Relaxed crystal structures

FePdSb6 (C2/m), relaxed in r2SCAN:
{"group": "C2/m", "cell": {"a": 13.046, "b": 9.224, "c": 9.251, "beta": 134.79}, "sites": [["Fe", "4e", 0.25, 0.25, 0], ["Pd", "4f", 0.25, 0.25, 0.5], ["Sb", "4i", 0.1506, 0, 0.3021], ["Sb", "4i", 0.1738, 0, 0.0145], ["Sb", "8j", 0.0098, 0.3436, 0.8483], ["Sb", "8j", 0.1553, 0.1622, 0.6657]]}

FePdSb6 (Pn-3), relaxed in r2SCAN:
{"group": "Pn-3", "origin": 1, "cell": {"a": 9.24}, "sites": [["Fe", "4b", 0.25, 0.25, 0.25], ["Pd", "4c", 0.75, 0.75, 0.75], ["Sb", "24h", 0.009, 0.338, 0.1555]]}
